Relaxed surfaces of SnS2 (P-3m1)

Miller indices refer to the conventional cell with roughly a = 3.7 Å, c = 5.9 Å. A slab's termination, or an adsorbate's site, needn't be the most stable one. Unless it was free, the lattice is the bulk crystal's, which may come from another functional.

A (0001) slab (6 S and 3 Sn atoms), relaxed in r2SCAN+rVV10:
9
Lattice="3.6607 0 0 -1.8304 3.1703 0 0 0 29.14" pbc="T T F"
S 1.83 1.057 7.14
Sn 0 0 8.605
S 0 2.114 10.069
S 1.83 1.057 13.105
Sn 0 0 14.57
S 0 2.114 16.035
S 1.83 1.057 19.071
Sn 0 0 20.535
S 0 2.114 22
